Relaxed structures: C2/m Ga4GeO8(20-1) on P63/mmc MoSe2(0001)

3 cells of Ga4GeO8(20-1) on 7 of MoSe2(0001), with [132] along [5-4-10]; the film is strained by −1.7% and −2.9% in the plane and +3.1% along its normal. The learned potential PET-MAD placed the film on the substrate, for up to three pairs of terminations. DFT then relaxed up to 6 Å on each side of the interface, with the rest of the substrate held and the rest of the film rigid, and the same atoms of each slab alone.

The interface (36 Ga, 9 Ge, 28 Mo, 72 O and 56 Se atoms), relaxed in r2SCAN+rVV10:
201
Lattice="-1.655 8.5995 0 -6.6199 -5.733 0 0 0 60.48" pbc="T T F"
Se -6.615 -1.911 7.849
Se -3.305 -1.911 7.849
Se -4.96 0.955 7.849
Se -1.65 0.955 7.849
Se -6.615 3.822 7.849
Se -3.305 3.822 7.849
Se -1.65 6.688 7.849
Mo -6.617 -3.823 9.504
Mo -4.962 -0.956 9.504
Mo -1.652 -0.956 9.504
Mo -6.617 1.91 9.504
Mo -3.307 1.91 9.504
Mo -4.962 4.777 9.504
Mo -1.652 4.777 9.504
Se -6.617 -1.912 11.153
Se -3.307 -1.912 11.153
Se -4.962 0.954 11.153
Se -1.653 0.954 11.153
Se -6.617 3.821 11.153
Se -3.308 3.821 11.153
Se -1.653 6.687 11.153
Se -6.62 -3.822 14.438
Se -4.965 -0.955 14.438
Se -1.655 -0.956 14.438
Se -6.62 1.911 14.438
Se -3.31 1.911 14.438
Se -4.965 4.777 14.438
Se -1.655 4.777 14.438
Mo -6.62 -1.911 16.097
Mo -3.31 -1.911 16.097
Mo -4.965 0.956 16.097
Mo -1.655 0.955 16.097
Mo -6.62 3.822 16.097
Mo -3.31 3.822 16.097
Mo -1.655 6.689 16.097
Se -6.62 -3.822 17.756
Se -4.965 -0.955 17.756
Se -1.655 -0.956 17.756
Se -6.62 1.911 17.756
Se -3.31 1.911 17.756
Se -4.965 4.777 17.756
Se -1.655 4.777 17.756
Se -6.62 -1.911 21.001
Se -3.31 -1.911 21.001
Se -4.965 0.956 21.001
Se -1.655 0.955 21.001
Se -6.62 3.822 21.001
Se -3.31 3.822 21.001
Se -1.655 6.689 21.001
Mo -6.62 -3.822 22.66
Mo -4.965 -0.955 22.66
Mo -1.655 -0.956 22.66
Mo -6.62 1.911 22.66
Mo -3.31 1.911 22.66
Mo -4.965 4.777 22.66
Mo -1.655 4.777 22.66
Se -6.62 -1.911 24.319
Se -3.31 -1.911 24.319
Se -4.965 0.956 24.319
Se -1.655 0.955 24.319
Se -6.62 3.822 24.319
Se -3.31 3.822 24.319
Se -1.655 6.689 24.319
Se -6.607 -0.015 27.547
Se -1.645 2.845 27.544
Se -4.952 -2.879 27.559
Se -3.301 -0.019 27.556
Se -8.269 2.85 27.553
Se -4.956 2.856 27.554
Se -3.309 5.719 27.554
Mo -6.608 -3.838 29.203
Mo -4.956 -0.969 29.213
Mo -1.646 -0.974 29.211
Mo -6.612 1.897 29.201
Mo -3.302 1.892 29.204
Mo -4.957 4.761 29.215
Mo -1.648 4.76 29.192
Se -6.626 -0.012 30.839
Se -1.644 2.851 30.831
Se -4.959 -2.878 30.873
Se -3.295 -0.014 30.864
Se -4.958 2.845 30.865
Se -8.264 2.853 30.867
Se -3.294 5.711 30.869
O -7.332 -1.572 33.465
O -5.166 0.39 33.478
O -2.977 2.312 33.489
Ga -6.112 -0.75 34.403
Ga -3.912 1.164 34.413
Ga -1.701 3.072 34.406
O -5.129 -1.883 35.571
O -2.924 0.026 35.57
O -0.719 1.935 35.571
O -7.021 0.295 35.787
O -4.814 2.206 35.8
O -2.603 4.121 35.79
O -6.44 4.087 35.869
O -4.233 5.998 35.872
O -2.027 7.909 35.871
Ga -6.76 2.225 35.982
Ga -4.551 4.136 35.98
Ga -2.347 6.049 35.985
Ge -5.896 -3.229 36.642
Ge -3.69 -1.318 36.645
Ge -1.484 0.593 36.645
O -6.96 -2.001 37.518
O -4.754 -0.09 37.52
O -2.548 1.821 37.52
O -6.638 -4.602 37.807
O -4.432 -2.692 37.807
O -2.224 -0.781 37.808
Ga -6.6 -0.188 37.789
Ga -4.395 1.724 37.79
Ga -2.187 3.634 37.79
O -6.435 1.847 37.895
O -4.224 3.761 37.894
O -2.018 5.67 37.895
Ga -7.406 2.976 39.034
Ga -5.199 4.887 39.033
Ga -2.992 6.798 39.034
O -6.503 -0.305 39.736
O -4.296 1.606 39.736
O -2.09 3.517 39.736
O -6.271 3.895 40.098
O -4.064 5.806 40.098
O -1.858 7.717 40.098
Ga -5.365 0.609 40.807
Ga -3.159 2.52 40.807
Ga -0.952 4.431 40.807
O -6.587 -2.437 41.873
O -4.38 -0.526 41.873
O -2.173 1.385 41.873
O -6.296 1.704 41.981
O -4.089 3.615 41.981
Ga -6.079 3.68 42.041
O -1.883 5.526 41.981
Ga -3.872 5.591 42.041
Ga -1.666 7.502 42.041
O -6.277 -5.011 42.374
O -4.07 -3.099 42.374
O -1.864 -1.188 42.374
Ge -5.179 -1.828 43.043
Ge -2.972 0.083 43.043
Ge -0.766 1.994 43.043
O -6.285 -0.555 43.716
O -4.079 1.356 43.716
O -1.872 3.267 43.716
Ga -5.93 1.265 44.049
Ga -3.724 3.176 44.049
Ga -1.517 5.087 44.049
O -7.923 1.33 44.108
O -5.716 3.241 44.108
O -3.509 5.152 44.108
O -5.979 -3.131 44.213
O -3.772 -1.22 44.213
O -1.566 0.691 44.213
Ga -4.995 -4.264 45.281
Ga -2.789 -2.353 45.281
Ga -0.582 -0.442 45.281
O -5.744 1.049 45.99
O -3.538 2.96 45.99
O -1.331 4.871 45.99
O -7.719 3.338 46.352
O -5.512 5.249 46.352
O -3.306 7.16 46.352
Ga -6.823 0.065 47.058
Ga -4.616 1.976 47.058
Ga -2.41 3.887 47.058
O -7.795 1.193 48.194
O -5.589 3.104 48.194
O -3.382 5.014 48.194
O -5.933 -0.958 48.281
O -3.726 0.953 48.281
O -1.52 2.864 48.281
Ga -7.627 3.227 48.303
Ga -5.421 5.138 48.303
Ga -3.214 7.049 48.303
O -5.61 -3.561 48.569
O -3.404 -1.65 48.569
O -1.197 0.261 48.569
Ge -6.671 -2.334 49.447
Ge -4.465 -0.423 49.447
Ge -2.258 1.488 49.447
Ga -7.466 0.813 50.099
Ga -5.26 2.724 50.099
Ga -3.053 4.635 50.099
O -5.576 0.86 50.224
O -3.37 2.771 50.224
O -1.163 4.682 50.224
O -7.205 2.74 50.314
O -4.999 4.651 50.314
O -2.792 6.561 50.314
O -5.232 -1.767 50.516
O -3.025 0.144 50.516
O -0.819 2.055 50.516
Ga -6.464 -4.806 51.713
Ga -4.257 -2.895 51.713
Ga -2.05 -0.984 51.713
O -5.24 -3.989 52.648
O -3.034 -2.078 52.648
O -0.827 -0.167 52.648

The strained slab of C2/m Ga4GeO8(20-1) alone (36 Ga, 9 Ge and 72 O atoms), relaxed in r2SCAN+rVV10:
117
Lattice="-1.655 8.5995 0 -6.6199 -5.733 0 0 0 33.6" pbc="T T F"
O -7.35 -1.548 7.21
O -5.143 0.363 7.21
O -2.936 2.273 7.209
Ga -6.108 -0.753 8.136
Ga -3.901 1.158 8.136
Ga -1.695 3.069 8.136
O -5.128 -1.885 9.325
O -2.921 0.026 9.325
O -0.714 1.937 9.325
O -7.011 0.289 9.544
O -4.804 2.2 9.544
O -2.597 4.111 9.544
O -6.432 4.08 9.623
O -4.226 5.991 9.624
O -2.019 7.903 9.624
Ga -6.75 2.218 9.74
Ga -4.544 4.129 9.74
Ga -2.337 6.04 9.74
Ge -5.892 -3.233 10.393
Ge -3.685 -1.322 10.393
Ge -1.478 0.589 10.393
O -6.951 -2.01 11.283
O -4.745 -0.099 11.282
O -2.538 1.812 11.282
Ga -6.592 -0.195 11.539
Ga -4.385 1.716 11.539
Ga -2.178 3.627 11.539
O -6.63 -4.609 11.558
O -4.423 -2.698 11.558
O -2.216 -0.787 11.557
O -6.426 1.843 11.651
O -4.219 3.754 11.651
O -2.012 5.665 11.65
Ga -7.401 2.973 12.786
Ga -5.194 4.884 12.786
Ga -2.987 6.795 12.786
O -6.501 -0.303 13.491
O -4.295 1.608 13.491
O -2.088 3.519 13.491
O -6.269 3.896 13.853
O -4.063 5.807 13.853
O -1.856 7.718 13.853
Ga -5.364 0.61 14.562
Ga -3.157 2.521 14.562
Ga -0.95 4.432 14.562
O -6.585 -2.435 15.627
O -4.378 -0.524 15.627
O -2.172 1.387 15.627
O -6.294 1.706 15.735
O -4.088 3.616 15.735
O -1.881 5.527 15.735
Ga -6.077 3.681 15.796
Ga -3.871 5.592 15.796
Ga -1.664 7.503 15.796
O -6.275 -5.009 16.129
O -4.069 -3.098 16.129
O -1.862 -1.187 16.129
Ge -5.177 -1.826 16.798
Ge -2.971 0.085 16.798
Ge -0.764 1.996 16.798
O -6.283 -0.553 17.471
O -4.077 1.358 17.471
O -1.87 3.269 17.471
Ga -5.929 1.266 17.804
Ga -3.722 3.177 17.804
Ga -1.516 5.088 17.804
O -7.921 1.331 17.863
O -5.714 3.242 17.863
O -3.508 5.153 17.863
O -5.977 -3.129 17.968
O -3.771 -1.218 17.968
O -1.564 0.693 17.968
Ga -4.993 -4.263 19.036
Ga -2.787 -2.352 19.036
Ga -0.58 -0.441 19.036
O -5.743 1.05 19.745
O -3.536 2.961 19.745
O -1.329 4.872 19.745
O -7.717 3.339 20.107
O -5.511 5.25 20.107
O -3.304 7.161 20.107
Ga -6.821 0.066 20.812
Ga -4.614 1.977 20.812
Ga -2.408 3.888 20.812
O -7.794 1.194 21.949
O -5.587 3.105 21.949
O -3.38 5.016 21.949
O -5.931 -0.956 22.036
O -3.724 0.955 22.036
O -1.518 2.866 22.036
Ga -7.625 3.229 22.058
Ga -5.419 5.14 22.058
Ga -3.212 7.051 22.058
O -5.609 -3.559 22.324
O -3.402 -1.648 22.324
O -1.195 0.263 22.324
Ge -6.67 -2.332 23.202
Ge -4.463 -0.421 23.202
Ge -2.256 1.489 23.202
Ga -7.465 0.814 23.854
Ga -5.258 2.725 23.854
Ga -3.051 4.636 23.854
O -5.575 0.862 23.979
O -3.368 2.773 23.979
O -1.161 4.684 23.979
O -7.204 2.741 24.069
O -4.997 4.652 24.069
O -2.791 6.563 24.069
O -5.23 -1.766 24.271
O -3.024 0.145 24.271
O -0.817 2.056 24.271
Ga -6.462 -4.804 25.468
Ga -4.255 -2.893 25.468
Ga -2.049 -0.982 25.468
O -5.239 -3.988 26.403
O -3.032 -2.077 26.403
O -0.825 -0.166 26.403
